Relaxed structures from a DFT study of interstitial H near the interface of HfO2/SiO2 on Si0.5Ge0.5(001) strained to Si

They can include metastable forms and reference structures, such as a clean host or a free molecule. Learned potentials proposed many of the starting structures, and made any amorphous part.

A periodic cell (Ge40H5Hf33O130Si82, charge -1), relaxed in r2SCAN:
290
Lattice="10.8885 0 0 0 10.8885 0 1.0953 -0.3708 38.3968" pbc="T T T"
O 8.36 8.106 0.04
Si 9.492 9.272 0.143
Si 4.064 3.86 0.161
Si 2.009 7.056 0.244
Si 4.086 9.426 0.227
Si 1.629 1.736 0.275
Si 7.52 1.808 0.431
Si 9.163 3.612 0.436
Si 7.247 6.965 0.357
Si 0.251 8.118 1.438
Si 2.88 0.084 1.487
Si 5.69 2.757 1.543
Ge 5.651 8.229 1.546
Si 8.518 0.044 1.573
Si 3.068 5.488 1.577
Ge 0.121 2.8 1.686
Si 8.357 5.408 1.678
Si 4.309 1.372 2.903
Si 9.817 6.788 2.932
Ge 1.601 9.511 2.89
Ge 1.61 4.192 2.99
Ge 4.372 6.83 3.035
Ge 7.073 9.599 2.956
Ge 9.806 1.31 3.113
Ge 6.988 4.083 3.07
Si 2.985 2.736 4.305
Si 8.451 8.167 4.299
Si 5.645 0.027 4.351
Si 8.421 2.73 4.428
Si 0.231 5.498 4.41
Si 2.985 8.218 4.364
Ge 5.701 5.482 4.504
Ge 0.324 10.837 4.457
Ge 1.693 1.403 5.808
Ge 7.047 1.352 5.773
Ge 4.267 4.073 5.801
Si 9.795 4.099 5.793
Ge 1.636 6.843 5.771
Ge 7.142 6.871 5.83
Si 4.344 9.546 5.78
Ge 9.748 9.495 5.795
Si 3.035 0.017 7.203
Si 8.435 0.022 7.177
Si 0.26 2.739 7.183
Ge 5.703 2.74 7.206
Si 2.976 5.484 7.188
Si 8.479 5.454 7.208
Ge 0.26 8.167 7.231
Si 5.697 8.196 7.195
Ge 4.356 1.378 8.647
Si 9.797 1.37 8.553
Ge 1.65 4.101 8.588
Ge 7.101 4.112 8.623
Si 4.361 6.785 8.563
Ge 7.119 9.531 8.59
Ge 1.655 9.563 8.617
Ge 9.787 6.801 8.669
Si 3.026 8.126 9.947
Ge 5.788 0.03 10.034
Si 11.094 0.009 9.967
Si 8.486 2.716 9.979
Si 3.046 2.806 10.023
Si 5.692 5.457 10.001
Ge 0.293 5.43 10.073
Si 8.451 8.201 10.058
Ge 1.621 1.397 11.274
Ge 4.399 9.468 11.334
Ge 7.086 6.779 11.411
Ge 1.675 6.853 11.448
Si 9.807 9.554 11.448
Ge 7.18 1.401 11.476
Si 4.414 4.118 11.474
Ge 9.736 4.089 11.463
Si 3.011 0.002 12.561
Ge 11.182 2.703 12.802
Si 3.075 5.512 12.847
Si 11.091 8.137 12.822
Si 8.464 -0.032 12.915
Si 5.803 2.752 12.873
Si 8.47 5.523 12.886
Ge 5.779 8.191 12.874
Si 4.473 1.137 13.964
Ge 1.718 9.547 13.994
Ge 1.796 4.028 14.146
Ge 9.864 1.301 14.296
Si 9.981 6.664 14.254
Ge 4.336 6.891 14.349
Ge 7.152 4.116 14.364
Ge 7.186 9.487 14.447
Si 2.983 2.298 15.229
Si 0.697 0.166 15.456
Si 3.36 8.771 15.527
Si 5.195 10.369 15.477
Si 8.897 2.986 15.616
Si 5.985 5.801 15.62
Si 8.454 7.796 15.669
O 1.806 1.31 15.834
O 7.213 6.787 16.029
O 10.068 4.018 16.136
Si 0.677 4.739 16.078
H 0.741 6.152 16.464
O 3.715 2.838 16.597
H 5.374 0.092 16.828
O 11.296 10.273 16.877
O 8.309 2.242 16.963
O 2.577 8.681 17.011
O 5.233 5.563 17.055
O 8.993 8.194 17.2
O 1.549 4.054 17.334
Si 1.342 9.355 17.845
Si 2.832 3.271 17.89
O 6.121 3.299 17.939
Si 7.554 2.688 18.313
Si 5.286 4.611 18.339
O 9.831 5.95 18.282
H 10.726 3.472 18.451
Si 9.783 7.561 18.466
O 11.27 8.221 18.516
O 2.513 1.982 18.799
O 3.782 4.239 18.792
Si 9.895 4.499 19.016
O 1.974 10.276 19.031
O 8.413 3.817 19.096
O 7.246 1.437 19.264
O 6.041 5.33 19.581
Si 2.009 0.824 19.783
O 9.025 7.816 19.926
O 11.378 1.263 20.187
O 6.595 10.042 20.331
O 10.451 4.794 20.507
Si 7.432 0.537 20.572
O 9.04 0.308 20.749
O 2.889 0.711 21.143
Si 6.289 5.146 21.156
Si 10.328 1.047 21.362
Si 9.161 8.009 21.529
Hf 5.904 8.785 21.647
O 7.701 4.629 21.733
O 5.157 4.136 21.76
O 6.198 6.661 21.762
O 6.989 1.222 21.963
O 3.167 5.791 21.999
O 10.265 9.025 21.955
O 9.978 2.433 22.216
Hf 9.665 4.471 22.211
O 4.032 8.277 22.219
O 7.774 8.511 22.337
O 9.323 6.614 22.41
O 2.731 3.188 22.527
Si 3.784 4.396 22.533
O 1.446 7.714 22.5
O 11.002 0.319 22.653
Si 2.917 7.215 22.708
O 5.317 10.293 22.902
Hf 3.07 1.067 23.069
O 11.24 4.839 23.483
Hf 11.507 9.273 23.464
Hf 7.514 6.587 23.561
O 2.515 10.001 23.597
Hf 6.501 0.863 23.848
O 4.818 1.97 23.901
O 1.535 1.821 24.084
O 3.766 4.631 24.19
O 6.392 5.008 24.171
Hf 10.378 1.558 24.277
O 8.347 1.99 24.325
O 8.805 4.867 24.301
O 5.809 7.615 24.306
O 3.261 7.238 24.381
Hf 4.366 9.215 24.445
Hf 1.78 3.839 24.524
Hf 10.357 6.071 25.047
O 11.381 7.867 25.007
O 8.612 7.426 25.075
O 10.575 10.623 25.059
O 6.167 10.153 25.208
Hf 7.44 3.614 25.338
Hf 4.985 5.956 25.314
O 3.669 0.334 25.403
O 10.938 3.078 25.595
O 1.301 5.506 25.8
O 6.513 1.684 25.858
Hf 4.477 2.208 26.04
O 2.657 3.027 26.242
O 5.524 4.021 26.278
Hf 2.091 7.332 26.338
O 3.663 8.778 26.359
O 6.615 6.301 26.666
O 3.691 6.033 26.833
O 8.551 9.777 26.828
O 9.719 6.023 26.923
Hf 6.77 -0.231 27.067
Hf 8.233 7.592 27.078
Hf 10.47 10.427 27.118
O 1.405 0.783 27.181
O 7.939 3.772 27.229
O 1.232 9.136 27.201
Hf 2.974 10.483 27.236
O 9.875 1.458 27.371
Hf 0.888 2.723 27.494
O 4.64 0.914 27.684
O 6.443 8.839 27.879
Hf 6.449 4.926 28.218
O 9.921 7.965 28.336
O 1.887 6.919 28.403
O 7.218 1.149 28.503
O 10.335 3.934 28.52
O 2.187 3.814 28.65
Hf 8.825 2.513 28.7
O 4.851 3.687 28.809
Hf 3.326 5.495 28.82
O 7.966 6.187 28.869
Hf 9.899 5.878 29.067
O 5.172 6.408 29.174
O 2.727 9.728 29.201
O 10.573 10.349 29.203
Hf 11.668 8.525 29.305
Hf 5.556 1.891 29.529
O 0.892 1.884 29.676
O 7.256 3.484 29.731
Hf 5.738 8.339 29.715
O 5.375 10.496 29.986
O 3.691 1.513 30.226
O 11.011 6.952 30.437
Hf 2.332 2.987 30.524
O 9.239 1.891 30.591
O 2.87 5.128 30.711
O 7.354 8.216 30.698
Hf 3.572 10.369 30.847
Hf 10.867 0.505 30.91
O 9.506 4.672 31.064
O 4.378 8.479 31.212
O 11.767 9.371 31.213
O 5.822 2.511 31.563
Hf 7.897 3.254 31.72
O 1.914 0.862 31.933
O 1.031 3.694 31.975
Si 10.55 4.507 32.278
Si 7.685 8.419 32.266
O 3.48 3.393 32.397
O 7.056 4.941 32.408
O 9.146 7.861 32.535
Hf 11.138 7.876 32.472
O 9.854 0.11 32.601
O 2.371 7.219 32.584
O 7.435 9.968 32.635
Si 4.808 2.608 32.843
Hf 2.485 5.191 32.79
O 11.21 5.819 32.941
O 7.778 1.718 32.954
O 3.186 9.843 33.019
O 6.479 7.604 33.087
Si 8.382 0.26 33.248
O 4.236 1.123 33.203
Si 2.723 0.481 33.317
O 4.711 5.953 33.276
Hf 4.035 7.957 33.283
O 9.746 3.583 33.38
Si 6.361 5.95 33.429
O 5.431 3.319 34.171
O 11.189 8.724 34.26
O 1.916 0.781 34.644
O 2.426 5.208 34.748
O 7.183 5.855 34.837
O 8.249 0.073 34.869
Si 9.979 3.438 35.044
O 3.403 7.627 35.138
O 11.506 2.881 35.383
O 8.78 2.517 35.575
O 3.485 2.555 35.645
O 9.645 4.924 35.567
O 9.259 7.478 35.569
Si 5.114 2.806 35.707
Si 10.758 8.147 35.7
O 6.192 1.571 35.84
Si 1.958 1.961 35.77
Si 8.495 6.065 35.793
Si 2.439 6.458 35.774
Si 7.806 1.247 35.889
O 11.818 6.979 36.056
O 5.467 3.811 36.942
O 10.839 9.23 36.936
O 1.893 1.261 37.227
O 2.886 5.894 37.228
O 7.909 5.967 37.301
O 8.16 0.784 37.382
H 5.792 9.597 37.379
H 10.729 3.653 37.496
O 4.072 7.927 38.191
O 3.982 2.364 38.381

A periodic cell (Ge40H5Hf33O130Si82, charge +1), relaxed in r2SCAN:
290
Lattice="10.8885 0 0 0 10.8885 0 1.0953 -0.3708 38.3968" pbc="T T T"
O 8.299 8.127 0.041
Si 9.452 9.27 0.144
Si 4.026 3.859 0.164
Si 1.961 7.053 0.25
Si 4.021 9.437 0.228
Si 1.587 1.739 0.268
Si 7.204 6.967 0.344
Si 7.476 1.807 0.431
Si 9.106 3.617 0.436
Si 0.19 8.106 1.443
Si 2.819 0.092 1.496
Si 5.634 2.747 1.543
Ge 5.589 8.223 1.528
Si 8.465 0.043 1.574
Si 3.017 5.487 1.581
Ge 0.062 2.797 1.672
Si 8.296 5.412 1.68
Si 4.237 1.382 2.912
Si 9.745 6.792 2.94
Ge 1.525 9.52 2.888
Ge 6.999 9.602 2.943
Ge 1.536 4.198 2.979
Ge 4.304 6.844 3.032
Ge 9.738 1.323 3.109
Ge 6.913 4.092 3.064
Si 5.567 0.027 4.345
Si 2.898 2.747 4.306
Si 8.367 8.172 4.296
Si 8.341 2.739 4.418
Si 0.153 5.494 4.41
Si 2.906 8.228 4.358
Ge 5.619 5.487 4.498
Ge 0.24 10.843 4.454
Ge 1.596 1.415 5.807
Ge 6.96 1.364 5.76
Ge 4.17 4.095 5.799
Si 9.702 4.104 5.793
Ge 1.551 6.853 5.761
Ge 7.048 6.881 5.827
Ge 9.655 9.509 5.79
Si 4.254 9.558 5.777
Si 2.934 0.028 7.196
Si 8.333 0.031 7.172
Ge 5.598 2.745 7.185
Si 11.039 2.739 7.186
Si 2.881 5.508 7.193
Si 8.376 5.458 7.2
Si 5.597 8.204 7.19
Ge 11.053 8.173 7.215
Ge 4.247 1.395 8.634
Si 9.676 1.373 8.565
Ge 1.533 4.123 8.57
Ge 6.976 4.124 8.604
Si 4.252 6.825 8.579
Ge 9.675 6.82 8.65
Ge 1.548 9.571 8.605
Ge 7 9.553 8.584
Ge 5.655 0.037 10.034
Si 10.983 -0.001 9.965
Si 8.324 2.709 9.966
Si 2.924 2.826 9.994
Si 5.572 5.469 9.994
Si 2.927 8.183 9.973
Si 8.335 8.215 10.037
Ge 11.063 5.455 10.054
Ge 1.526 1.388 11.237
Si 4.27 4.141 11.45
Ge 9.603 4.087 11.399
Ge 6.941 6.829 11.393
Ge 1.571 6.869 11.427
Ge 4.277 9.528 11.407
Si 9.667 9.559 11.446
Ge 7.016 1.404 11.492
Si 2.896 0.092 12.64
Ge 11.03 2.671 12.699
Si 2.949 5.537 12.837
Si 8.275 5.481 12.804
Si 11.039 8.205 12.805
Si 8.318 -0.032 12.912
Si 5.598 2.764 12.86
Ge 5.64 8.194 12.923
Ge 1.526 4.094 14.035
Si 4.228 1.321 14.13
Si 9.669 6.829 14.149
Ge 1.588 9.629 14.057
Ge 9.719 1.325 14.241
Ge 6.928 4.144 14.295
Ge 4.165 6.918 14.404
Ge 7.02 9.543 14.484
Si 2.627 2.504 15.348
Si 10.851 5.231 15.354
Si 0.504 0.23 15.507
Si 8.654 2.998 15.477
Si 5.049 10.478 15.519
Si 5.815 5.794 15.638
Si 3.246 8.857 15.569
Si 8.244 7.832 15.758
O 1.554 1.411 15.947
O 9.76 4.128 15.975
O 7.033 6.79 16.074
H 0.675 5.89 16.474
O 3.146 3.272 16.7
O 8.098 2.208 16.802
H 5.277 0.092 16.907
O 11.124 10.321 16.93
O 5.125 5.432 17.071
O 2.497 8.847 17.08
O 8.946 8.003 17.254
Si 1.214 9.441 17.886
Si 2.635 3.396 18.215
Si 7.832 2.704 18.312
O 6.455 3.547 18.277
O 1.081 3.926 18.31
Si 5.317 4.676 18.466
O 10.086 5.898 18.487
Si 9.8 7.496 18.534
O 11.227 8.257 18.547
O 9.23 3.432 18.761
O 2.706 1.932 18.917
Si 10.523 4.415 18.945
O 3.814 4.243 18.952
O 1.735 10.362 19.14
O 7.456 1.487 19.29
O 5.949 5.598 19.639
Si 2.171 0.807 19.896
O 9.008 7.79 19.952
O 6.762 10.039 20.303
O 0.663 1.602 20.402
H 0.7 2.596 20.421
O 10.84 4.356 20.537
O 9.254 0.31 20.647
Si 7.608 0.522 20.558
Si 6.436 5.189 21.131
O 2.983 0.579 21.234
O 7.894 4.533 21.364
Si 10.351 1.071 21.507
Si 9.233 8.007 21.545
Hf 6.055 8.79 21.644
O 5.346 4.146 21.771
O 6.451 6.658 21.842
O 10.41 8.959 21.913
O 7.234 1.133 21.997
O 3.305 5.739 21.985
Hf 9.757 4.484 22.178
O 4.199 8.218 22.191
O 10.001 2.424 22.34
O 9.375 6.572 22.355
O 7.91 8.573 22.405
O 2.906 3.122 22.491
Si 3.944 4.349 22.522
O 1.599 7.68 22.466
O 11.073 0.277 22.682
Si 3.066 7.17 22.688
O 5.437 10.274 22.897
Hf 3.206 1.027 23.191
O 11.351 4.816 23.46
Hf 0.74 9.203 23.462
O 2.624 9.94 23.609
Hf 7.637 6.639 23.667
Hf 6.636 0.826 23.884
O 4.972 1.957 23.911
O 1.619 1.813 24.068
O 6.53 5.008 24.137
O 3.89 4.59 24.176
O 8.918 4.845 24.254
Hf 10.477 1.527 24.402
O 8.456 1.945 24.384
O 3.403 7.198 24.361
O 5.936 7.613 24.36
Hf 4.488 9.177 24.446
Hf 1.897 3.832 24.516
O 11.516 7.8 24.983
Hf 10.48 6.007 25.087
O 8.797 7.432 25.114
O 10.697 10.559 25.073
O 6.255 10.138 25.222
Hf 7.542 3.592 25.345
Hf 5.095 5.913 25.309
O 3.746 0.352 25.354
O 11.047 3.1 25.607
O 1.442 5.471 25.797
O 6.62 1.657 25.887
Hf 4.595 2.193 26.075
O 2.765 3 26.227
O 5.636 4.004 26.238
Hf 2.214 7.308 26.345
O 3.761 8.776 26.341
O 6.757 6.253 26.639
O 3.818 6.023 26.831
O 8.633 9.754 26.843
O 9.843 5.975 26.948
Hf 8.345 7.575 27.121
Hf 10.552 10.384 27.139
Hf 6.846 10.622 27.102
O 1.489 0.762 27.156
O 8.048 3.746 27.224
O 1.328 9.102 27.193
Hf 3.05 10.463 27.232
O 9.957 1.433 27.313
Hf 0.996 2.702 27.516
O 4.734 0.853 27.668
O 6.538 8.787 27.881
Hf 6.564 4.903 28.222
O 10.023 7.948 28.336
O 2.009 6.9 28.399
O 7.314 1.113 28.519
O 10.435 3.895 28.529
O 2.3 3.782 28.647
Hf 8.925 2.468 28.699
O 4.964 3.636 28.747
Hf 3.433 5.463 28.827
O 8.071 6.171 28.87
Hf 10 5.835 29.094
O 5.282 6.363 29.173
O 2.809 9.725 29.186
O 10.665 10.329 29.203
Hf 0.883 8.499 29.313
Hf 5.651 1.866 29.545
O 0.978 1.856 29.651
O 7.358 3.459 29.719
Hf 5.812 8.31 29.723
O 5.462 10.473 29.979
O 3.779 1.5 30.212
O 11.119 6.923 30.431
Hf 2.404 2.959 30.536
O 9.335 1.873 30.587
O 2.963 5.097 30.704
O 7.431 8.191 30.691
Hf 3.657 10.355 30.845
Hf 10.949 0.483 30.921
O 9.584 4.67 31.048
O 4.438 8.458 31.199
O 0.958 9.353 31.213
O 5.891 2.513 31.557
Hf 7.977 3.244 31.725
O 1.992 0.858 31.914
O 1.093 3.684 31.966
Si 10.617 4.502 32.275
Si 7.755 8.39 32.264
O 3.538 3.369 32.396
O 7.11 4.923 32.389
O 9.215 7.824 32.521
Hf 11.207 7.866 32.487
O 9.921 0.087 32.597
O 2.434 7.207 32.581
O 7.508 9.939 32.628
Si 4.874 2.597 32.841
Hf 2.558 5.18 32.794
O 7.842 1.692 32.927
O 11.277 5.808 32.943
O 3.25 9.833 33.005
O 6.535 7.581 33.071
Si 8.445 0.236 33.243
O 4.308 1.105 33.189
Si 2.791 0.472 33.309
O 4.758 5.936 33.257
Hf 4.094 7.946 33.292
O 9.784 3.579 33.358
Si 6.409 5.927 33.412
O 5.474 3.319 34.171
O 11.222 8.726 34.262
O 1.958 0.773 34.618
O 2.474 5.195 34.746
O 7.216 5.83 34.822
O 8.29 0.064 34.862
Si 10.007 3.428 35.032
O 3.449 7.607 35.136
O 11.532 2.872 35.364
O 3.511 2.538 35.631
O 8.802 2.51 35.552
O 9.676 4.915 35.554
O 9.284 7.465 35.559
Si 5.137 2.796 35.703
Si 10.779 8.139 35.698
O 6.216 1.561 35.823
Si 1.981 1.95 35.751
Si 8.521 6.051 35.783
Si 2.469 6.447 35.771
Si 7.829 1.24 35.873
O 11.849 6.976 36.038
O 10.839 9.213 36.942
O 5.466 3.792 36.952
O 1.886 1.252 37.206
O 2.886 5.88 37.233
O 7.915 5.953 37.283
O 8.162 0.785 37.372
H 5.72 9.616 37.381
H 10.669 3.655 37.492
O 3.994 7.948 38.204
O 3.931 2.38 38.389

A periodic cell (Ge40H5Hf33O130Si82, net moment 1 μB), relaxed in r2SCAN:
290
Lattice="10.8885 0 0 0 10.8885 0 1.0953 -0.3708 38.3968" pbc="T T T"
O 2.846 2.74 0.006
O 8.309 8.118 0.052
Si 9.461 9.262 0.142
Si 4.034 3.851 0.165
Si 1.971 7.044 0.244
Si 4.036 9.428 0.234
Si 1.594 1.73 0.272
Si 7.212 6.959 0.347
Si 7.485 1.798 0.43
Si 9.118 3.607 0.44
Si 0.202 8.097 1.441
Si 2.831 0.083 1.499
Si 5.646 2.74 1.545
Ge 5.602 8.215 1.537
Si 8.477 0.034 1.575
Si 3.026 5.479 1.581
Ge 0.073 2.786 1.68
Si 8.307 5.402 1.682
Si 4.252 1.372 2.914
Si 9.759 6.782 2.94
Ge 1.538 9.507 2.888
Ge 7.015 9.593 2.949
Ge 1.551 4.187 2.984
Ge 4.316 6.831 3.035
Ge 9.75 1.309 3.114
Ge 6.927 4.081 3.067
Si 5.582 0.017 4.349
Si 2.915 2.735 4.312
Si 8.384 8.161 4.301
Si 8.355 2.728 4.421
Si 0.168 5.483 4.413
Si 2.92 8.216 4.36
Ge 5.633 5.475 4.502
Ge 0.256 10.828 4.457
Ge 1.616 1.398 5.811
Ge 6.977 1.353 5.765
Ge 4.188 4.082 5.807
Si 9.718 4.09 5.794
Ge 1.567 6.841 5.764
Ge 7.065 6.867 5.831
Si 4.269 9.545 5.78
Ge 9.673 9.494 5.798
Si 2.955 0.012 7.206
Si 8.35 0.02 7.177
Ge 5.617 2.732 7.193
Si 11.055 2.722 7.185
Si 8.394 5.443 7.205
Si 2.897 5.497 7.2
Si 5.613 8.193 7.194
Ge 11.073 8.157 7.223
Ge 4.275 1.378 8.646
Si 9.697 1.359 8.571
Ge 1.55 4.104 8.569
Ge 6.998 4.108 8.614
Si 4.27 6.815 8.586
Ge 7.015 9.542 8.586
Ge 1.565 9.556 8.616
Ge 9.697 6.799 8.656
Si 11.001 -0.015 9.976
Si 8.351 2.694 9.98
Si 2.941 2.809 9.992
Si 5.591 5.456 9.997
Si 2.946 8.171 9.989
Si 8.354 8.205 10.029
Ge 5.684 0.024 10.057
Ge 11.081 5.426 10.062
Ge 1.551 1.372 11.242
Si 4.291 4.118 11.445
Ge 9.629 4.06 11.425
Ge 1.595 6.839 11.432
Ge 6.968 6.82 11.383
Ge 4.292 9.52 11.428
Si 9.684 9.535 11.449
Ge 7.064 1.384 11.519
Si 2.898 0.085 12.675
Ge 11.061 2.637 12.728
Si 2.973 5.504 12.842
Si 8.299 5.481 12.806
Si 11.056 8.184 12.801
Si 5.626 2.749 12.858
Ge 5.67 8.176 12.916
Si 8.361 -0.062 12.955
Ge 1.536 9.652 14.05
Si 4.259 1.324 14.143
Ge 1.554 4.065 14.051
Si 9.686 6.826 14.161
Ge 9.805 1.262 14.289
Ge 6.934 4.158 14.279
Ge 4.177 6.92 14.381
Ge 7.023 9.521 14.498
Si 2.68 2.505 15.391
Si 10.878 5.223 15.351
Si 8.659 2.997 15.455
Si 3.208 8.844 15.538
Si 5.04 10.455 15.52
Si 5.825 5.798 15.667
Si 8.263 7.832 15.78
O 1.719 1.297 15.937
O 9.782 4.112 15.938
O 7.055 6.78 16.099
Si 11.107 0.755 16.253
H 0.728 5.871 16.456
O 3.115 3.318 16.736
O 8.056 2.272 16.789
H 5.283 0.052 16.909
O 11.244 10.167 16.925
O 2.539 8.642 17.047
O 5.136 5.401 17.083
H 10.544 1.609 17.317
O 8.969 8.062 17.257
Si 1.329 9.316 17.91
Si 7.841 2.715 18.33
Si 2.605 3.372 18.274
O 6.449 3.537 18.343
O 10.029 5.881 18.326
O 1.073 3.956 18.362
Si 5.302 4.659 18.498
Si 9.819 7.475 18.521
O 11.275 8.183 18.578
O 9.23 3.442 18.796
O 2.687 1.883 18.881
O 3.806 4.222 18.986
Si 10.51 4.459 18.957
O 1.99 10.238 19.065
O 7.498 1.446 19.246
O 5.925 5.612 19.651
Si 2.098 0.757 19.867
O 9.03 7.738 19.947
O 0.597 1.28 20.23
O 6.698 10.057 20.306
O 10.748 4.692 20.53
Si 7.561 0.536 20.567
O 9.156 0.253 20.773
Si 6.411 5.192 21.143
O 2.974 0.597 21.208
Si 10.415 1.031 21.39
O 7.86 4.533 21.388
Si 9.23 7.989 21.543
Hf 6.032 8.794 21.642
O 5.318 4.149 21.775
O 7.094 1.217 21.95
O 6.417 6.659 21.856
O 10.406 8.946 21.901
O 3.29 5.756 21.994
O 10.056 2.415 22.234
Hf 9.746 4.462 22.15
O 4.179 8.231 22.211
O 9.353 6.577 22.395
O 7.895 8.572 22.378
O 2.878 3.145 22.504
Si 3.921 4.363 22.527
O 1.582 7.69 22.48
O 11.068 0.276 22.67
Si 3.047 7.183 22.699
O 5.429 10.275 22.899
Hf 3.177 1.036 23.125
Hf 0.723 9.229 23.449
O 11.321 4.813 23.467
O 2.614 9.954 23.612
Hf 7.619 6.639 23.664
Hf 6.61 0.855 23.848
O 4.934 1.96 23.907
O 1.615 1.812 24.063
O 6.503 5.011 24.147
O 3.872 4.6 24.183
Hf 10.463 1.537 24.291
O 8.436 1.982 24.325
O 8.891 4.866 24.275
O 3.381 7.207 24.374
O 5.915 7.62 24.371
Hf 1.874 3.828 24.499
Hf 4.472 9.195 24.45
O 11.495 7.826 24.986
Hf 10.463 6.03 25.061
O 8.769 7.456 25.115
O 10.665 10.598 25.062
O 6.251 10.155 25.212
Hf 7.534 3.607 25.339
Hf 5.073 5.926 25.312
O 3.744 0.34 25.378
O 11.027 3.076 25.585
O 1.413 5.48 25.791
O 6.611 1.675 25.866
Hf 4.574 2.201 26.046
O 2.747 3.008 26.224
O 5.619 4.013 26.258
Hf 2.188 7.317 26.336
O 3.747 8.775 26.353
O 6.734 6.272 26.649
O 3.792 6.026 26.834
O 8.633 9.768 26.848
O 9.823 5.994 26.935
Hf 6.85 -0.244 27.078
Hf 8.331 7.586 27.11
Hf 10.553 10.417 27.116
O 1.485 0.774 27.173
O 8.028 3.756 27.23
O 1.312 9.118 27.194
Hf 3.05 10.474 27.228
O 9.953 1.45 27.355
Hf 0.97 2.714 27.483
O 4.722 0.889 27.674
O 6.524 8.818 27.879
Hf 6.542 4.915 28.217
O 10.005 7.945 28.345
O 1.975 6.902 28.396
O 7.296 1.133 28.512
O 10.421 3.912 28.527
O 2.272 3.79 28.643
Hf 8.908 2.493 28.702
O 4.936 3.667 28.779
Hf 3.411 5.471 28.818
O 8.056 6.172 28.873
Hf 9.987 5.853 29.077
O 5.257 6.388 29.171
O 2.802 9.72 29.19
O 10.651 10.333 29.2
Hf 0.865 8.51 29.304
Hf 5.629 1.879 29.53
O 0.955 1.866 29.67
O 7.33 3.468 29.728
Hf 5.797 8.328 29.711
O 5.442 10.485 29.985
O 3.759 1.506 30.218
O 11.099 6.936 30.439
Hf 2.388 2.969 30.523
O 9.308 1.878 30.596
O 2.937 5.112 30.704
O 7.412 8.201 30.69
Hf 3.638 10.362 30.843
Hf 10.93 0.489 30.91
O 9.567 4.665 31.06
O 4.433 8.468 31.209
O 0.949 9.36 31.212
O 5.879 2.506 31.563
Hf 7.959 3.242 31.719
O 1.977 0.856 31.924
O 1.085 3.688 31.973
Si 10.606 4.501 32.278
Si 7.74 8.401 32.26
O 3.53 3.379 32.394
O 7.104 4.926 32.4
O 9.2 7.84 32.526
Hf 11.193 7.868 32.469
O 9.91 0.091 32.6
O 2.422 7.211 32.583
O 7.491 9.949 32.631
Si 4.86 2.601 32.84
Hf 2.542 5.183 32.782
O 7.833 1.702 32.948
O 11.262 5.811 32.945
O 3.242 9.836 33.019
O 6.529 7.588 33.077
Si 8.436 0.243 33.242
O 4.29 1.116 33.208
Si 2.777 0.474 33.312
O 4.752 5.941 33.262
Hf 4.084 7.95 33.28
O 9.787 3.578 33.374
Si 6.402 5.935 33.414
O 5.463 3.32 34.175
O 11.22 8.717 34.261
O 1.95 0.773 34.629
O 2.467 5.194 34.743
O 7.21 5.837 34.829
O 8.287 0.062 34.866
Si 10.006 3.428 35.038
O 3.445 7.61 35.138
O 11.53 2.874 35.385
O 8.806 2.508 35.571
O 9.67 4.912 35.57
O 9.284 7.463 35.571
O 3.508 2.537 35.65
Si 5.135 2.795 35.702
Si 10.782 8.134 35.694
O 6.215 1.562 35.832
Si 1.979 1.949 35.758
Si 8.517 6.05 35.785
Si 2.47 6.447 35.764
Si 7.828 1.238 35.874
O 11.85 6.974 36.052
O 10.84 9.209 36.943
O 5.467 3.788 36.956
O 1.888 1.247 37.216
O 2.893 5.877 37.228
O 7.912 5.952 37.29
O 8.161 0.777 37.376
H 5.739 9.606 37.388
H 10.69 3.651 37.503
O 4.011 7.939 38.212
